Relaxed point defects in Cu2PLiSe4 (I-4)

Each is one defect in a periodic cell, named by the atoms that it adds and removes. Nearby atoms may have rearranged, and its site needn't be the most stable one. Unless it was free, the lattice is the bulk crystal's, which may come from another functional.

One interstitial Li atom (Cu32Li17P16Se64, charge +1), relaxed in r2SCAN:
129
Lattice="11.0061 11.0061 0 -11.0061 11.0061 0 0 11.0061 11.074" pbc="T T T"
P 2.757 8.243 0.003
Cu 0.014 10.955 0.005
Cu 5.484 11.029 0.006
P 2.751 13.749 0.002
Li -2.75 16.51 0.019
Se -1.426 4.019 1.322
Se -4.095 6.989 1.313
Se 1.416 6.991 1.312
Se -6.943 9.499 1.331
Se -1.428 9.502 1.322
Se 4.084 9.522 1.318
Se -4.117 12.444 1.324
Se -9.584 12.512 1.322
Se 1.402 12.491 1.308
Se 6.914 12.513 1.313
Se -6.922 15.012 1.327
Se -1.414 14.957 1.323
Se 4.069 15.022 1.322
Se 1.402 18.007 1.32
Se -4.101 18.059 1.316
Se -1.4 20.575 1.334
Cu -0.007 2.758 2.767
Li -2.751 5.52 2.767
Li 2.742 5.504 2.762
Cu 0.001 8.247 2.769
Cu 5.444 8.266 2.82
Li -8.254 11.021 2.764
Li -2.742 10.99 2.782
Li 2.751 11.022 2.766
Li 8.243 11.053 2.782
Cu -5.514 13.738 2.773
Cu 0.057 13.737 2.823
Cu 5.496 13.764 2.77
Li 2.76 16.538 2.764
Cu 0.005 19.276 2.776
Cu 5.502 19.251 2.768
Li -2.749 16.521 2.86
Se -1.256 6.837 4.223
Se -4.244 9.669 4.218
Se 1.263 9.68 4.211
Se -6.765 12.33 4.224
Se -1.263 12.337 4.224
Se 4.25 12.337 4.218
Se -9.742 15.175 4.22
Se -4.251 15.163 4.222
Se 1.287 15.2 4.22
Se 6.772 15.181 4.214
Se -6.779 17.82 4.228
Se 4.252 17.845 4.227
Se -1.24 17.856 4.229
Se -4.231 20.683 4.214
Se 1.275 20.69 4.217
Se -1.249 23.351 4.223
P 0.003 5.497 5.53
Cu 2.747 8.247 5.532
P 0.004 11.005 5.532
Cu -2.751 13.746 5.537
Cu 2.75 13.738 5.531
P -5.506 16.496 5.545
P 0.005 16.505 5.545
P 5.502 16.498 5.531
Cu -2.758 19.245 5.533
Cu 2.75 19.248 5.536
Cu 8.248 19.244 5.534
P -5.508 21.997 5.53
P -0.001 22.003 5.534
P 5.503 22.003 5.537
Cu 2.748 24.746 5.537
Cu -2.753 24.752 5.531
Se -1.347 9.757 6.836
Se -1.341 15.252 6.847
Se 4.148 15.257 6.84
Se -6.845 20.75 6.848
Se -1.332 20.736 6.844
Se 4.16 20.754 6.846
Se -4.171 23.259 6.845
Se -1.332 26.249 6.847
Se -4.187 12.281 6.855
Se 1.325 12.272 6.857
Se -6.845 15.242 6.851
Se -9.67 17.762 6.853
Se -4.178 17.768 6.856
Se 1.327 17.775 6.86
Se 6.82 17.776 6.859
Se 1.324 23.269 6.857
Li 0.059 8.318 8.242
Li 5.444 13.726 8.239
Cu -2.74 11.043 8.283
Cu 2.748 11.005 8.298
Li -5.504 13.778 8.311
Li 0.009 13.785 8.299
Cu -2.754 16.507 8.305
Cu 2.746 16.509 8.306
Cu 8.25 16.505 8.278
Li -5.51 19.266 8.299
Li 0.005 19.272 8.31
Li 5.507 19.293 8.298
Cu -2.767 21.97 8.284
Cu 2.748 22.01 8.301
Li -0.002 24.765 8.298
Cu 2.752 27.512 8.306
Se -1.475 12.446 9.747
Se -1.482 17.928 9.748
Se 4.024 17.941 9.734
Se 6.993 20.656 9.744
Se -1.475 23.372 9.736
Se 4.007 23.44 9.745
Se -4.033 26.028 9.716
Se 1.496 26.084 9.743
Se -1.46 29.003 9.71
Se -4.006 15.094 9.757
Se 1.503 15.096 9.761
Se -6.992 17.926 9.753
Se -9.508 20.607 9.765
Se -4.014 20.575 9.757
Se 1.512 20.584 9.755
Se -6.988 23.421 9.759
Cu 0.018 11.034 11.065
P -2.748 13.76 11.07
Cu -0.003 16.497 11.072
Cu 5.456 16.498 11.061
P -2.753 19.238 11.071
P 8.263 19.376 11.07
Cu -5.526 21.956 11.067
P -2.758 24.634 11.067
P -8.251 24.757 11.068
Cu 0.045 27.504 11.061
Cu 5.5 27.499 11.072
P 2.748 30.255 11.067

One interstitial Cu atom (Cu33Li16P16Se64, charge +1), relaxed in r2SCAN:
129
Lattice="11.0061 11.0061 0 -11.0061 11.0061 0 0 11.0061 11.074" pbc="T T T"
Cu -0.03 5.492 0.011
P 2.744 8.245 0.024
P -2.774 8.267 0.029
Cu -5.527 11.019 0.034
Cu -0.015 11.003 0.017
Cu 5.5 10.991 0.041
Cu 10.993 11.009 0
P -2.768 13.772 0.019
P 2.75 13.75 0.033
P 8.245 13.758 0.031
Cu 0.004 16.517 0.013
Cu 5.488 16.507 0.03
P 2.74 19.269 0.029
Cu -5.51 16.519 0.156
Se -4.109 7.009 1.337
Se 1.366 7.019 1.318
Se -1.453 9.544 1.34
Se -9.629 12.501 1.32
Se 1.41 12.49 1.333
Se 6.911 12.502 1.348
Se -4.133 12.553 1.343
Se -1.406 15.015 1.326
Se 4.071 15.025 1.349
Se 1.405 18.01 1.341
Se -1.41 20.543 1.33
Se -1.441 4.026 1.35
Se -6.948 9.535 1.354
Se 4.091 9.486 1.356
Se -7.048 15.067 1.377
Se -3.993 17.987 1.377
Cu -5.516 16.527 2.688
Li 2.613 5.556 2.825
Cu -0.051 8.267 2.782
Li -2.789 11.049 2.769
Li 2.767 11.023 2.773
Li -8.261 11.057 2.794
Cu 0.019 13.765 2.785
Cu 5.494 13.767 2.794
Cu 10.972 13.756 2.793
Cu -5.53 13.875 2.778
Li -2.636 16.502 2.828
Li 2.754 16.535 2.791
Li 8.233 16.537 2.788
Cu -5.518 19.168 2.787
Cu 0.005 19.278 2.795
Cu 5.486 19.273 2.792
Li -2.769 22.011 2.797
Se -1.278 6.847 4.245
Se -4.249 9.696 4.226
Se 1.229 9.707 4.198
Se -1.252 12.342 4.211
Se 4.238 12.347 4.239
Se -6.755 12.388 4.237
Se 1.266 15.195 4.237
Se 6.761 15.189 4.24
Se 4.24 17.856 4.247
Se -4.269 20.661 4.234
Se 1.268 20.704 4.241
Se -1.277 23.342 4.249
Se -9.777 15.165 4.269
Se -4.226 15.205 4.313
Se -6.798 17.839 4.327
Se -1.244 17.88 4.278
P -5.511 11.021 5.541
P -0.016 11.014 5.55
P 5.486 11.001 5.547
Cu 2.628 8.327 5.6
Cu -2.683 13.697 5.595
Cu 2.746 13.758 5.558
P 0.013 16.519 5.567
P 5.495 16.513 5.556
P 10.967 16.507 5.566
Cu -2.767 19.273 5.572
Cu 2.745 19.262 5.557
Cu 8.227 19.263 5.554
P -0.012 22.012 5.562
Cu 2.732 24.744 5.57
Cu -2.772 24.755 5.557
P -5.518 16.51 5.714
Se -1.359 9.765 6.858
Se -4.2 12.305 6.873
Se 1.31 12.28 6.871
Se -6.882 15.235 6.943
Se -1.362 15.284 6.873
Se 4.162 15.256 6.873
Se -9.694 17.763 6.888
Se 1.331 17.786 6.893
Se 6.81 17.789 6.882
Se -6.856 20.739 6.863
Se -1.347 20.762 6.884
Se 4.156 20.78 6.86
Se -4.196 23.267 6.874
Se 1.307 23.278 6.892
Se -1.367 26.259 6.883
Se -4.174 17.804 6.953
Li 0.006 8.304 8.3
Cu -2.767 11.045 8.303
Cu 2.733 10.997 8.302
Li -0.036 13.78 8.303
Li 5.512 13.792 8.327
Cu 2.764 16.52 8.334
Cu 8.223 16.52 8.33
Li 0.004 19.294 8.331
Li 5.479 19.288 8.323
Cu -2.77 22.02 8.325
Cu 2.743 22.02 8.326
Li -0.022 24.78 8.328
Cu -2.747 16.517 8.376
Li -5.528 19.314 8.371
Li 5.497 24.765 8.374
Cu 2.711 27.528 8.375
Se 1.462 15.102 9.748
Se -7.008 23.435 9.75
Se -1.467 28.95 9.739
Se -1.5 12.443 9.77
Se -4.019 15.097 9.797
Se -7.002 17.945 9.788
Se 4.032 17.924 9.805
Se -1.492 17.968 9.781
Se -9.517 20.606 9.778
Se -4.021 20.625 9.795
Se 1.503 20.603 9.788
Se 7.001 20.619 9.759
Se -1.513 23.446 9.778
Se 4.008 23.423 9.793
Se -4.037 26.137 9.813
Se 1.479 26.079 9.789
P 2.682 13.721 11.032
P 8.309 19.308 11.033

One Cu vacancy (Cu31Li16P16Se64, charge -1), relaxed in r2SCAN:
127
Lattice="11.0061 11.0061 0 -11.0061 11.0061 0 0 11.0061 11.074" pbc="T T T"
Cu 5.518 10.992 0
P -2.75 13.747 -0.001
P -8.241 13.775 0.038
Cu 0.004 16.508 -0.001
Cu 5.499 16.498 0.009
P -2.759 19.229 0.036
Se -9.588 12.527 1.216
Se -1.423 20.486 1.225
Se -1.449 4.018 1.313
Se -4.08 6.999 1.321
Se 1.405 6.998 1.308
Se -6.921 9.503 1.32
Se -1.421 9.52 1.322
Se 4.076 9.52 1.324
Se -4.088 12.492 1.315
Se 1.41 12.494 1.313
Se 6.912 12.514 1.31
Se -1.418 15.015 1.32
Se 4.069 15.014 1.332
Se -6.892 15.061 1.325
Se -4.122 17.962 1.316
Se 1.442 17.995 1.305
Cu 0.036 2.755 2.709
Li 8.295 10.988 2.693
Li -8.283 11.055 2.694
Cu -0.032 19.257 2.714
Li -2.741 5.522 2.773
Li 2.756 5.524 2.764
Cu -5.499 8.262 2.769
Cu 0.002 8.26 2.776
Li -2.744 11.021 2.776
Li 2.749 11.02 2.775
Cu -0.004 13.748 2.777
Cu 5.498 13.749 2.77
Cu -5.502 13.762 2.77
Li -2.751 16.519 2.765
Li 2.748 16.521 2.773
Cu -5.503 19.256 2.77
Se -1.251 6.845 4.233
Se -4.226 9.676 4.228
Se 1.265 9.682 4.233
Se -6.765 12.332 4.199
Se -1.247 12.332 4.241
Se 4.241 12.34 4.233
Se -9.742 15.183 4.203
Se -4.227 15.176 4.225
Se 1.268 15.171 4.224
Se 6.769 15.179 4.21
Se -6.761 17.847 4.23
Se -1.245 17.84 4.207
Se 4.252 17.846 4.216
Se -4.226 20.695 4.192
Se 1.26 20.681 4.168
Se -1.24 23.352 4.175
P -5.502 11.008 5.53
Cu -8.257 13.743 5.518
P -10.996 16.504 5.539
P -5.499 16.504 5.535
P -0.002 16.499 5.538
P 5.505 16.504 5.535
Cu -2.747 19.254 5.513
Cu 2.74 19.264 5.51
P -5.497 22 5.531
P 0.003 22.008 5.494
Cu -2.74 24.739 5.51
P 0.004 10.997 5.575
Cu -2.747 13.743 5.553
Cu 2.738 13.735 5.557
Cu -8.259 19.25 5.552
Cu 8.269 19.261 5.562
Se -6.845 15.244 6.839
Se -4.169 17.778 6.847
Se 1.329 17.78 6.845
Se -1.333 20.759 6.827
Se 4.157 20.756 6.837
Se -4.166 23.273 6.846
Se 1.322 23.271 6.839
Se -1.34 26.247 6.836
Se -1.341 9.756 6.897
Se -4.175 12.261 6.871
Se 1.334 12.254 6.9
Se -1.327 15.242 6.869
Se 4.161 15.252 6.852
Se -9.688 17.778 6.88
Se 6.832 17.769 6.863
Se -6.837 20.756 6.859
Li -5.505 13.774 8.304
Li 5.506 13.763 8.295
Cu -8.253 16.505 8.303
Cu -2.756 16.509 8.302
Cu 2.742 16.513 8.303
Li -5.495 19.27 8.305
Li 0.002 19.283 8.291
Li 5.504 19.285 8.297
Cu -2.746 22.007 8.296
Cu 2.744 22.015 8.296
Li 0.002 24.774 8.294
Cu -2.748 27.505 8.303
Li -0.029 13.736 8.37
Li -10.974 19.302 8.378
Cu -8.252 21.972 8.36
Cu 8.254 22.045 8.363
Se -6.949 17.897 9.746
Se -1.479 17.938 9.746
Se 4.016 17.942 9.74
Se -1.48 23.431 9.75
Se -4.002 26.083 9.748
Se -1.514 12.433 9.846
Se -4.047 15.127 9.754
Se 1.51 15.097 9.758
Se -4.003 20.602 9.759
Se 1.496 20.598 9.756
Se 6.997 20.568 9.766
Se 4.017 23.428 9.753
Se -6.985 23.462 9.757
Se 1.494 26.092 9.756
Se -1.498 28.924 9.753
Se -9.48 20.589 9.852
P -2.771 13.764 11.031
P -8.231 19.242 11.032
Cu -0.004 16.485 11.068
Cu 5.503 16.498 11.061
P -2.748 19.254 11.071
P 2.754 19.256 11.072
Cu -5.521 22.004 11.071
Cu 0 22.001 11.071
P 2.753 24.756 11.072
